Relaxed point defects in GeSe2 (P21/c)

Each is one defect in a periodic cell, named by the atoms that it adds and removes. Nearby atoms may have rearranged, and its site needn't be the most stable one. Unless it was free, the lattice is the bulk crystal's, which may come from another functional.

Co in place of one Ge atom (CoGe31Se64, charge -1, atomic moments summing to 3.3 μB), loosely relaxed in r2SCAN+rVV10:
96
Lattice="6.8346 0 11.8585 7.235 0 -11.8267 0 16.9374 0" pbc="T T T"
Se 7.888 11.284 -10.621
Se 8.398 0.362 -9.566
Ge 6.052 16.932 -9.462
Ge 6.067 11.025 -9.187
Ge 8.358 2.526 -8.596
Ge 8.362 8.538 -8.235
Se 5.999 8.87 -8.182
Se 6 12.623 -7.439
Se 5.179 16.359 -7.324
Se 9.49 10.307 -7.22
Se 6.55 2.748 -7.083
Se 8.753 6.476 -7.094
Se 5.491 10.474 -4.688
Se 4.127 14.032 -4.712
Se 11.17 14.019 -4.731
Se 7.706 14.159 -4.748
Se 4.802 6.679 -4.603
Se 9.052 0.581 -4.51
Se 8.214 4.313 -4.37
Se 8.318 8.091 -3.67
Se 4.794 2.998 -3.487
Se 11.827 3 -3.481
Ge 5.973 8.471 -3.526
Ge 2.456 2.587 -3.327
Ge 9.487 2.594 -3.319
Ge 2.363 13.688 -3.163
Ge 9.404 13.691 -3.181
Ge 5.909 14.382 -3.22
Ge 4.776 5.244 -2.733
Ge 11.808 5.246 -2.726
Ge 8.272 5.943 -2.669
Ge 11.737 11.062 -2.566
Ge 4.685 11.065 -2.526
Se 2.341 11.457 -2.377
Se 9.396 11.461 -2.391
Ge 8.207 16.918 -2.362
Se 5.864 16.551 -2.248
Se 5.937 12.803 -1.477
Se 13.022 12.775 -1.512
Se 5.148 9.045 -1.363
Se 12.18 9.04 -1.398
Se 2.336 15.137 -1.297
Se 9.398 15.135 -1.311
Se 1.63 1.976 -1.184
Se 8.676 1.975 -1.172
Se 3.008 5.606 -1.196
Se 10.049 5.589 -1.171
Se 6.465 5.723 -1.154
Se 7.612 11.143 1.174
Se 3.971 11.285 1.208
Se 11.083 11.372 1.204
Se 12.418 14.942 1.212
Se 5.335 14.959 1.217
Se 4.678 1.781 1.343
Se 11.721 1.795 1.329
Se 1.941 7.901 1.421
Se 8.903 7.895 1.432
Se 1.063 4.153 1.53
Se 8.103 4.163 1.552
Se 8.201 0.377 2.25
Se 4.664 5.464 2.428
Se 11.713 5.48 2.443
Ge 5.854 16.925 2.409
Ge 2.321 5.883 2.593
Ge 9.371 5.887 2.612
Ge 5.76 11.003 2.661
Ge 9.298 11.681 2.728
Co 2.303 11.734 2.762
Ge 8.155 2.53 3.246
Ge 4.66 3.231 3.2
Ge 11.7 3.235 3.197
Ge 4.538 14.336 3.389
Ge 11.582 14.327 3.359
Se 2.244 13.93 3.528
Se 9.241 13.93 3.486
Ge 8.075 8.493 3.594
Se 5.74 8.865 3.739
Se 5.931 12.648 4.35
Se 9.301 10.265 4.623
Se 5.075 16.35 4.575
Se 2.894 2.861 4.739
Se 9.935 2.879 4.742
Se 6.36 2.761 4.77
Se 8.569 6.486 4.765
Se 5.295 10.465 7.098
Se 7.525 14.179 7.103
Se 4.58 6.666 7.217
Se 8.859 0.572 7.343
Se 8.018 4.301 7.471
Se 8.111 8.088 8.134
Ge 5.762 8.463 8.267
Ge 5.703 14.387 8.602
Ge 8.073 5.946 9.156
Ge 7.997 16.916 9.486
Se 5.65 16.555 9.578
Se 6.266 5.734 10.671

Co in place of one Ge atom (CoGe31Se64, charge +1), loosely relaxed in r2SCAN+rVV10:
96
Lattice="6.8346 0 11.8585 7.235 0 -11.8267 0 16.9374 0" pbc="T T T"
Se 7.909 10.697 -10.329
Se 8.439 0.34 -9.566
Ge 6.095 16.898 -9.472
Ge 5.872 10.921 -9.04
Co 8.254 8.735 -8.765
Ge 8.386 2.482 -8.546
Se 6.061 8.72 -8.186
Se 8.543 6.859 -7.384
Se 9.644 9.818 -7.359
Se 6.046 12.58 -7.402
Se 5.25 16.319 -7.314
Se 6.566 2.676 -7.046
Se 5.513 10.474 -4.715
Se 4.103 14.088 -4.726
Se 11.153 14.076 -4.661
Se 7.674 14.251 -4.711
Se 4.791 6.715 -4.577
Se 8.965 0.628 -4.521
Se 8.241 4.429 -4.429
Se 8.321 8.145 -3.611
Se 11.795 2.983 -3.466
Ge 5.977 8.493 -3.511
Ge 9.439 2.652 -3.364
Se 4.779 3.028 -3.443
Ge 2.436 2.623 -3.303
Ge 2.34 13.73 -3.181
Ge 5.857 14.456 -3.207
Ge 9.364 13.775 -3.132
Ge 11.787 5.222 -2.711
Ge 4.773 5.276 -2.711
Ge 8.269 5.975 -2.66
Ge 4.66 11.1 -2.581
Ge 11.671 11.07 -2.572
Ge 8.136 0.066 -2.358
Se 2.323 11.484 -2.428
Se 9.35 11.54 -2.346
Se 5.796 16.605 -2.208
Se 13.053 12.71 -1.523
Se 5.913 12.82 -1.511
Se 12.099 9.038 -1.41
Se 5.104 9.097 -1.377
Se 2.334 15.149 -1.296
Se 9.334 15.231 -1.279
Se 1.633 2.004 -1.154
Se 8.603 2.081 -1.212
Se 2.985 5.635 -1.172
Se 10.031 5.576 -1.157
Se 6.462 5.757 -1.14
Se 7.633 11.209 1.132
Se 1.892 7.74 1.219
Se 4.034 11.338 1.223
Se 11.115 11.384 1.169
Se 12.469 14.886 1.217
Se 5.322 14.954 1.22
Se 11.745 1.751 1.341
Se 4.683 1.81 1.361
Se 9.02 7.852 1.409
Se 1.061 4.102 1.56
Se 8.088 4.151 1.586
Se 8.196 0.365 2.256
Ge 5.852 0.002 2.405
Se 11.749 5.407 2.426
Se 4.681 5.479 2.534
Ge 2.333 5.835 2.569
Ge 9.418 5.837 2.613
Ge 5.861 10.991 2.676
Ge 9.316 11.715 2.701
Ge 2.388 11.626 2.906
Ge 11.725 3.173 3.227
Ge 8.168 2.509 3.274
Ge 4.67 3.214 3.254
Ge 4.59 14.325 3.387
Ge 11.625 14.318 3.36
Se 9.283 13.943 3.489
Ge 8.198 8.47 3.557
Se 2.236 13.858 3.616
Se 5.85 8.84 3.677
Se 5.885 12.594 4.404
Se 9.394 10.272 4.577
Se 5.028 16.338 4.567
Se 6.37 2.706 4.807
Se 9.951 2.85 4.766
Se 2.904 2.858 4.793
Se 8.65 6.49 4.767
Se 5.177 10.444 7.078
Se 7.48 14.248 7.121
Se 4.547 6.634 7.22
Se 8.816 0.611 7.373
Se 8.019 4.343 7.481
Se 8.049 8.124 8.159
Ge 5.691 8.45 8.257
Ge 5.695 14.413 8.667
Ge 8.047 5.976 9.171
Ge 7.982 0.011 9.524
Se 5.641 16.557 9.682
Se 6.245 5.736 10.681

Co in place of one Ge atom (CoGe31Se64, charge -3, atomic moments summing to 2.1 μB), relaxed in r2SCAN+rVV10:
96
Lattice="6.8346 0 11.8585 7.235 0 -11.8267 0 16.9374 0" pbc="T T T"
Se 7.851 11.165 -10.681
Se 8.42 0.355 -9.519
Ge 6.073 16.927 -9.493
Ge 6.097 10.985 -9.22
Ge 8.339 2.537 -8.584
Ge 8.37 8.556 -8.207
Se 5.996 8.872 -8.123
Se 6.018 12.588 -7.454
Se 5.187 16.339 -7.355
Se 9.553 10.24 -7.17
Se 6.54 2.743 -7.067
Se 8.767 6.445 -7.126
Se 4.11 14.055 -4.752
Se 7.711 14.172 -4.798
Se 5.497 10.464 -4.67
Se 11.185 14.044 -4.742
Se 4.798 6.681 -4.582
Se 9.065 0.585 -4.541
Se 8.223 4.314 -4.386
Se 8.309 8.071 -3.621
Se 4.779 2.997 -3.493
Se 11.838 3.012 -3.493
Ge 5.964 8.466 -3.489
Ge 2.428 2.599 -3.369
Ge 9.5 2.598 -3.347
Ge 5.91 14.375 -3.273
Ge 2.37 13.717 -3.16
Ge 9.401 13.7 -3.219
Ge 4.752 5.235 -2.712
Ge 11.817 5.259 -2.713
Ge 8.262 5.911 -2.641
Ge 11.739 11.07 -2.561
Ge 4.685 11.083 -2.515
Se 2.342 11.472 -2.401
Se 9.395 11.472 -2.426
Ge 8.21 16.917 -2.398
Se 5.868 16.551 -2.312
Se 5.919 12.847 -1.486
Se 13.02 12.766 -1.478
Se 12.144 9.04 -1.396
Se 5.143 9.074 -1.329
Se 9.368 15.126 -1.329
Se 2.371 15.154 -1.276
Se 1.638 1.969 -1.207
Se 8.69 1.963 -1.199
Se 3.003 5.593 -1.154
Se 10.051 5.566 -1.148
Se 6.451 5.682 -1.128
Se 4.002 11.379 1.135
Se 7.618 11.165 1.175
Se 11.076 11.329 1.21
Se 12.426 14.923 1.206
Se 4.704 1.763 1.335
Se 11.798 1.777 1.268
Se 5.319 14.947 1.267
Se 1.85 7.913 1.404
Se 8.882 7.89 1.4
Se 1.059 4.134 1.508
Se 8.191 4.123 1.566
Se 8.219 0.388 2.302
Se 4.65 5.451 2.375
Se 11.746 5.526 2.448
Ge 5.872 16.914 2.427
Ge 2.3 5.893 2.545
Ge 9.411 5.9 2.589
Ge 5.717 11.046 2.61
Ge 9.304 11.673 2.723
Co 2.283 11.708 2.777
Ge 4.666 3.229 3.184
Ge 11.666 3.23 3.188
Ge 8.183 2.539 3.324
Ge 11.606 14.293 3.35
Ge 4.474 14.333 3.438
Se 9.256 13.928 3.472
Ge 8.034 8.504 3.551
Se 5.708 8.896 3.694
Se 2.224 13.916 3.664
Se 5.947 12.654 4.334
Se 9.285 10.246 4.608
Se 5.099 16.359 4.59
Se 2.896 2.88 4.732
Se 8.56 6.505 4.724
Se 6.35 2.804 4.793
Se 9.941 2.852 4.85
Se 5.32 10.48 7.111
Se 7.504 14.216 7.128
Se 4.602 6.683 7.217
Se 8.772 0.62 7.284
Se 8.059 4.34 7.42
Se 8.116 8.108 8.212
Ge 5.773 8.474 8.282
Ge 5.686 14.387 8.639
Ge 8.056 5.929 9.191
Ge 8.003 16.903 9.47
Se 5.651 16.534 9.655
Se 6.244 5.737 10.726

Co in place of one Ge atom (CoGe31Se64, charge -2, atomic moments summing to 2.7 μB), relaxed in r2SCAN+rVV10:
96
Lattice="6.8346 0 11.8585 7.235 0 -11.8267 0 16.9374 0" pbc="T T T"
Se 7.851 11.12 -10.701
Se 8.398 0.352 -9.542
Ge 6.05 16.922 -9.452
Ge 6.096 10.975 -9.235
Ge 8.368 2.525 -8.601
Ge 8.326 8.551 -8.193
Se 5.954 8.864 -8.137
Se 6.087 12.606 -7.49
Se 5.192 16.316 -7.322
Se 9.489 10.252 -7.162
Se 6.565 2.74 -7.075
Se 8.721 6.439 -7.113
Se 7.728 14.166 -4.784
Se 5.5 10.49 -4.675
Se 4.139 14.019 -4.739
Se 11.193 14.03 -4.745
Se 4.805 6.698 -4.603
Se 9.071 0.596 -4.528
Se 8.231 4.329 -4.38
Se 8.314 8.087 -3.661
Se 4.791 3.019 -3.481
Se 11.832 3.01 -3.469
Ge 5.97 8.49 -3.506
Ge 2.455 2.596 -3.323
Ge 9.491 2.606 -3.326
Ge 5.93 14.37 -3.253
Ge 2.377 13.695 -3.181
Ge 9.418 13.702 -3.207
Ge 4.776 5.267 -2.731
Ge 11.807 5.26 -2.727
Ge 8.277 5.945 -2.662
Ge 11.756 11.078 -2.555
Ge 4.699 11.088 -2.507
Se 2.354 11.472 -2.377
Se 9.416 11.485 -2.385
Ge 8.206 16.923 -2.389
Se 5.867 16.555 -2.31
Se 5.933 12.844 -1.466
Se 13.06 12.766 -1.481
Se 12.173 9.044 -1.4
Se 5.161 9.073 -1.338
Se 2.368 15.142 -1.31
Se 9.388 15.144 -1.331
Se 1.645 1.972 -1.178
Se 8.674 1.973 -1.186
Se 3.012 5.62 -1.184
Se 10.054 5.592 -1.16
Se 6.47 5.72 -1.147
Se 4.001 11.356 1.144
Se 7.619 11.141 1.185
Se 11.074 11.366 1.214
Se 5.306 14.96 1.239
Se 12.395 14.953 1.202
Se 4.697 1.79 1.343
Se 11.729 1.799 1.343
Se 1.833 7.914 1.422
Se 8.9 7.886 1.436
Se 1.069 4.128 1.51
Se 8.143 4.138 1.542
Se 8.2 0.373 2.276
Se 4.641 5.481 2.418
Ge 5.846 16.913 2.42
Se 11.715 5.483 2.488
Ge 2.284 5.901 2.568
Ge 9.368 5.882 2.617
Ge 5.718 11.041 2.62
Ge 9.298 11.66 2.734
Co 2.272 11.691 2.765
Ge 11.707 3.233 3.216
Ge 4.662 3.251 3.187
Ge 8.166 2.525 3.257
Ge 4.464 14.326 3.409
Ge 11.605 14.28 3.352
Se 9.261 13.904 3.513
Ge 8.033 8.493 3.586
Se 2.214 13.905 3.634
Se 5.711 8.896 3.716
Se 5.948 12.671 4.322
Se 9.29 10.236 4.625
Se 5.073 16.355 4.576
Se 2.906 2.861 4.735
Se 6.365 2.794 4.765
Se 9.943 2.867 4.762
Se 8.538 6.479 4.754
Se 5.295 10.481 7.1
Se 7.526 14.195 7.102
Se 4.571 6.673 7.211
Se 8.858 0.585 7.341
Se 8.021 4.311 7.473
Se 8.097 8.087 8.145
Ge 5.748 8.475 8.264
Ge 5.709 14.367 8.617
Ge 8.076 5.95 9.166
Ge 8.012 16.912 9.489
Se 5.669 16.541 9.586
Se 6.264 5.744 10.675

Co in place of one Ge atom (CoGe31Se64, atomic moments summing to 0.9 μB), loosely relaxed in r2SCAN+rVV10:
96
Lattice="6.8346 0 11.8585 7.235 0 -11.8267 0 16.9374 0" pbc="T T T"
Se 7.821 10.703 -10.3
Se 8.425 0.38 -9.595
Ge 6.084 0.003 -9.482
Ge 5.838 10.911 -8.931
Co 8.195 8.712 -8.785
Ge 8.409 2.537 -8.584
Se 6.015 8.792 -7.979
Se 8.546 6.843 -7.387
Se 6.024 12.666 -7.383
Se 9.611 9.799 -7.339
Se 5.223 16.361 -7.331
Se 6.59 2.723 -7.08
Se 5.491 10.466 -4.727
Se 4.099 14.082 -4.719
Se 11.158 14.062 -4.666
Se 7.688 14.237 -4.708
Se 4.831 6.692 -4.631
Se 8.977 0.621 -4.522
Se 8.276 4.433 -4.444
Se 8.326 8.144 -3.596
Se 4.792 3.009 -3.533
Se 11.807 2.98 -3.465
Ge 5.978 8.479 -3.536
Ge 9.449 2.651 -3.368
Ge 2.452 2.614 -3.344
Ge 2.343 13.72 -3.17
Ge 5.866 14.428 -3.208
Ge 9.376 13.757 -3.129
Ge 4.789 5.248 -2.768
Ge 11.802 5.224 -2.709
Ge 8.279 5.969 -2.661
Ge 4.662 11.077 -2.585
Ge 11.68 11.066 -2.557
Ge 8.15 0.053 -2.36
Se 2.324 11.478 -2.417
Se 9.354 11.524 -2.34
Se 5.813 16.578 -2.209
Se 13.028 12.725 -1.494
Se 5.925 12.795 -1.513
Se 12.113 9.035 -1.399
Se 5.092 9.064 -1.399
Se 2.332 15.148 -1.29
Se 9.351 15.221 -1.279
Se 1.663 2.008 -1.184
Se 8.609 2.073 -1.218
Se 3.023 5.603 -1.227
Se 10.043 5.58 -1.155
Se 6.462 5.708 -1.166
Se 7.603 11.208 1.131
Se 3.984 11.367 1.213
Se 11.085 11.362 1.249
Se 5.314 14.938 1.219
Se 12.435 14.932 1.209
Se 11.746 1.799 1.319
Se 2.108 7.815 1.259
Se 4.681 1.795 1.375
Se 9.001 7.873 1.423
Se 1.166 4.159 1.537
Se 8.123 4.156 1.583
Se 8.195 0.367 2.237
Ge 5.849 16.921 2.405
Se 11.756 5.465 2.482
Se 4.768 5.464 2.599
Ge 2.422 5.907 2.592
Ge 9.418 5.865 2.629
Ge 5.805 10.976 2.649
Ge 9.261 11.724 2.728
Ge 2.342 11.57 2.93
Ge 11.731 3.214 3.212
Ge 8.189 2.509 3.266
Ge 4.693 3.205 3.27
Ge 4.562 14.297 3.38
Ge 11.591 14.35 3.352
Se 9.247 13.966 3.489
Ge 8.127 8.486 3.553
Se 5.773 8.816 3.63
Se 2.22 13.834 3.619
Se 5.878 12.58 4.381
Se 9.242 10.314 4.62
Se 5.034 16.307 4.563
Se 6.396 2.653 4.807
Se 2.918 2.816 4.79
Se 9.97 2.846 4.761
Se 8.603 6.511 4.767
Se 5.192 10.449 7.095
Se 7.478 14.214 7.127
Se 4.541 6.643 7.228
Se 8.821 0.589 7.352
Se 8.009 4.324 7.45
Se 8.056 8.107 8.149
Ge 5.703 8.45 8.266
Ge 5.693 14.4 8.67
Ge 8.068 5.952 9.15
Ge 7.995 0.009 9.512
Se 5.652 16.557 9.661
Se 6.27 5.727 10.674

Co in place of one Ge atom (CoGe31Se64, charge +3), loosely relaxed in r2SCAN+rVV10:
96
Lattice="6.8346 0 11.8585 7.235 0 -11.8267 0 16.9374 0" pbc="T T T"
Se 7.757 11.342 -10.783
Ge 6.231 0.022 -9.571
Co 8.654 12.173 -8.84
Ge 8.133 8.318 -8.669
Ge 8.457 2.546 -8.628
Se 5.83 8.762 -8.441
Se 9.5 10.335 -7.794
Se 6.516 12.437 -7.79
Se 5.516 16.265 -7.392
Se 8.805 6.576 -7.255
Se 6.642 2.693 -7.108
Se 5.511 10.48 -4.722
Se 4.137 14.037 -4.725
Se 7.669 14.187 -4.669
Se 4.851 6.678 -4.61
Se 11.112 14.12 -4.619
Se 8.982 0.591 -4.484
Se 8.25 4.37 -4.404
Se 8.351 8.121 -3.659
Se 4.843 2.991 -3.505
Se 11.81 2.967 -3.483
Ge 6.003 8.482 -3.546
Ge 2.496 2.591 -3.324
Ge 9.459 2.606 -3.321
Ge 2.362 13.698 -3.178
Ge 5.85 14.419 -3.164
Ge 9.355 13.742 -3.074
Ge 4.826 5.23 -2.746
Ge 11.822 5.197 -2.696
Ge 8.308 5.963 -2.665
Ge 4.667 11.067 -2.574
Ge 11.656 11.051 -2.541
Se 2.327 11.451 -2.422
Ge 8.15 0.028 -2.319
Se 9.322 11.486 -2.333
Se 5.804 16.578 -2.188
Se 12.987 12.742 -1.503
Se 5.898 12.777 -1.462
Se 12.137 9.035 -1.354
Se 5.141 9.059 -1.398
Se 2.372 15.111 -1.29
Se 1.746 1.99 -1.151
Se 8.638 2.036 -1.167
Se 3.042 5.568 -1.209
Se 6.5 5.731 -1.158
Se 9.313 15.184 -1.217
Se 10.064 5.593 -1.146
Se 10.781 11.379 1.032
Se 12.582 14.979 1.046
Se 1.893 7.766 1.1
Se 5.29 14.964 1.232
Se 11.794 1.788 1.308
Se 4.755 1.872 1.273
Se 7.277 11.309 1.385
Se 1.12 4.168 1.485
Se 8.857 7.845 1.476
Se 8.141 4.108 1.581
Se 1.333 0.43 2.102
Se 3.426 10.969 2.065
Se 8.201 0.309 2.264
Ge 12.656 10.874 2.329
Ge 5.842 0.047 2.358
Se 11.727 5.44 2.44
Se 4.806 5.513 2.38
Ge 2.469 5.854 2.462
Ge 9.381 5.834 2.656
Ge 9.189 11.717 2.774
Ge 5.694 11.028 3.118
Ge 11.752 3.192 3.211
Ge 4.758 3.269 3.174
Ge 11.889 14.321 3.207
Ge 8.225 2.461 3.271
Ge 4.52 14.435 3.413
Se 9.582 13.894 3.641
Se 2.136 14.183 3.635
Ge 8.151 8.442 3.668
Se 5.804 8.846 3.991
Se 4.972 16.483 4.536
Se 9.33 10.285 4.636
Se 2.969 2.963 4.713
Se 5.744 12.788 4.651
Se 6.406 2.718 4.778
Se 10.011 2.765 4.769
Se 8.653 6.455 4.838
Se 5.184 10.419 7.131
Se 7.493 14.253 7.145
Se 4.615 6.627 7.253
Se 8.843 0.573 7.374
Se 8.048 4.298 7.47
Se 8.109 8.102 8.202
Ge 5.758 8.439 8.312
Ge 5.691 14.441 8.669
Ge 8.083 5.929 9.168
Ge 8.05 -0.001 9.545
Se 5.692 16.574 9.708
Se 6.283 5.7 10.692

Co in place of one Ge atom (CoGe31Se64, charge +2, atomic moments summing to 1.1 μB), loosely relaxed in r2SCAN+rVV10:
96
Lattice="6.8346 0 11.8585 7.235 0 -11.8267 0 16.9374 0" pbc="T T T"
Se 7.745 11.253 -10.83
Ge 6.218 0.011 -9.563
Ge 5.862 10.858 -9.509
Co 8.623 12.223 -8.882
Ge 8.457 2.538 -8.617
Ge 8.22 8.38 -8.624
Se 5.905 8.785 -8.366
Se 9.367 14.208 -8.077
Se 6.46 12.453 -7.78
Se 5.489 16.274 -7.388
Se 8.82 6.587 -7.235
Se 6.637 2.676 -7.111
Se 5.517 10.49 -4.713
Se 4.135 14.04 -4.721
Se 7.658 14.187 -4.66
Se 4.835 6.701 -4.618
Se 11.105 14.131 -4.632
Se 8.992 0.583 -4.483
Se 8.253 4.364 -4.404
Se 8.349 8.124 -3.639
Se 4.835 3.008 -3.545
Se 11.814 2.968 -3.478
Ge 6.005 8.482 -3.543
Ge 2.498 2.595 -3.341
Ge 9.464 2.606 -3.327
Ge 2.35 13.694 -3.19
Ge 5.846 14.422 -3.153
Ge 9.356 13.741 -3.078
Ge 4.821 5.239 -2.763
Ge 11.823 5.201 -2.692
Ge 8.306 5.956 -2.669
Ge 11.657 11.046 -2.556
Ge 4.664 11.066 -2.568
Se 2.32 11.444 -2.446
Ge 8.15 0.027 -2.32
Se 9.327 11.488 -2.349
Se 5.804 16.579 -2.179
Se 5.877 12.781 -1.452
Se 12.969 12.753 -1.511
Se 12.123 9.033 -1.375
Se 5.124 9.052 -1.402
Se 2.365 15.107 -1.301
Se 1.737 1.988 -1.17
Se 8.645 2.035 -1.172
Se 3.043 5.565 -1.225
Se 10.061 5.585 -1.152
Se 6.491 5.729 -1.167
Se 9.313 15.181 -1.219
Se 1.909 7.764 1.134
Se 10.81 11.364 1.064
Se 12.555 14.97 1.065
Se 4.734 1.827 1.309
Se 11.813 1.779 1.295
Se 5.26 14.95 1.293
Se 7.32 11.32 1.362
Se 1.105 4.155 1.496
Se 8.884 7.86 1.472
Se 8.137 4.128 1.568
Se 3.434 10.999 2.015
Se 1.326 0.405 2.131
Se 8.209 0.324 2.254
Ge 5.858 0.027 2.407
Se 11.741 5.437 2.441
Se 4.784 5.493 2.377
Ge 2.446 5.842 2.479
Ge 9.398 5.839 2.639
Ge 9.203 11.709 2.785
Ge 5.697 11.025 3.057
Ge 11.762 3.189 3.194
Ge 4.752 3.255 3.184
Ge 11.869 14.319 3.226
Ge 8.217 2.483 3.255
Ge 4.491 14.454 3.485
Se 9.559 13.891 3.649
Ge 8.138 8.45 3.65
Se 5.781 8.837 3.94
Se 2.367 10.354 4.038
Se 9.32 10.278 4.646
Se 5.741 12.749 4.634
Se 5.042 16.478 4.596
Se 10.014 2.78 4.741
Se 2.965 2.951 4.721
Se 6.42 2.758 4.774
Se 8.632 6.459 4.811
Se 5.191 10.417 7.116
Se 7.483 14.239 7.127
Se 4.604 6.624 7.25
Se 8.85 0.572 7.358
Se 8.026 4.291 7.467
Se 8.097 8.096 8.184
Ge 5.746 8.438 8.303
Ge 5.685 14.44 8.657
Ge 8.082 5.926 9.158
Ge 8.054 16.935 9.525
Se 5.695 16.579 9.684
Se 6.287 5.711 10.69

One Ge vacancy (Ge31Se64), relaxed in r2SCAN+rVV10:
95
Lattice="6.8346 0 11.8585 0.4003 0 -23.6852 13.6693 16.9374 23.717" pbc="T T T"
Se 2.243 0.595 -16.438
Se 5.008 2.962 -15.304
Ge 2.663 2.588 -15.217
Ge 5.033 5.179 -14.47
Se 4.641 1.796 -10.434
Se 1.457 0.339 -9.4
Se 5.002 5.446 -9.144
Se 7.849 0.876 -8.734
Ge 4.938 3.153 -8.541
Ge 8.453 8.623 -8.313
Se 9.494 10.519 -7.315
Se 6.726 2.235 -7.19
Se 9.184 6.767 -7.06
Se 3.18 2.905 -6.938
Se 2.008 0.591 -4.468
Se 8.284 4.328 -4.437
Se 8.3 8.07 -3.615
Se 4.796 2.952 -3.36
Ge 2.454 2.565 -3.226
Ge 8.292 5.895 -2.677
Ge 4.789 5.193 -2.608
Ge 11.683 11.043 -2.611
Se 12.906 12.791 -1.556
Se 12.095 9.059 -1.366
Se 8.611 1.956 -1.246
Se 10.044 5.53 -1.149
Se 6.535 5.676 -1.109
Se 14.577 11.276 1.104
Se 4.985 1.952 1.189
Se 11.02 11.246 1.153
Se 8.968 7.785 1.461
Se 8.288 4.069 1.644
Ge 5.937 0.105 2.343
Se 5.075 5.675 2.362
Ge 9.471 5.827 2.717
Ge 12.811 10.978 2.65
Ge 4.871 3.412 3.049
Ge 8.253 2.507 3.411
Ge 8.033 8.42 3.557
Se 12.919 8.838 3.669
Se 2.747 3.256 4.101
Se 12.763 12.586 4.364
Se 9.221 10.214 4.577
Se 6.341 2.795 4.796
Se 8.527 6.469 4.804
Se 14.503 14.166 6.996
Se 12.284 10.374 7.123
Se 17.97 14.036 7.051
Se 11.6 6.602 7.361
Se 8.041 4.307 7.601
Se 8.156 8.066 8.381
Ge 12.786 8.417 8.355
Ge 12.707 14.36 8.52
Ge 16.19 13.687 8.573
Ge 8.093 5.897 9.337
Ge 11.486 11.041 9.259
Se 16.177 11.448 9.339
Ge 15.004 16.915 9.393
Se 12.785 12.775 10.257
Se 11.935 9.053 10.485
Se 16.156 15.116 10.45
Se 8.422 1.919 10.751
Se 9.871 5.511 10.822
Se 6.287 5.646 10.841
Se 14.378 11.061 12.948
Se 10.84 11.448 12.943
Se 12.308 15.066 12.976
Se 19.189 14.965 13.09
Se 8.862 8.013 13.216
Se 8.516 4.037 14.014
Ge 19.396 16.923 14.389
Ge 9.571 6.122 14.468
Ge 12.57 11.022 14.472
Ge 16.057 11.575 14.516
Se 15.949 13.815 15.223
Ge 18.267 14.247 15.167
Se 12.524 8.883 15.51
Se 12.599 12.678 16.152
Se 18.419 16.235 16.438
Se 17.735 13.947 18.941
Se 14.31 14.175 18.922
Se 12.173 10.382 18.972
Se 11.546 6.592 19.19
Ge 12.644 8.431 20.23
Ge 12.484 14.386 20.403
Ge 15.981 13.669 20.508
Se 15.98 11.44 21.297
Se 19.495 16.54 21.309
Ge 14.786 16.897 21.362
Se 15.975 15.097 22.381
Ge 15.885 11.859 26.302
Ge 18.231 14.443 26.934
Se 15.878 14.122 26.986
Se 18.604 16.454 28.144
Se 19.277 16.527 33.279
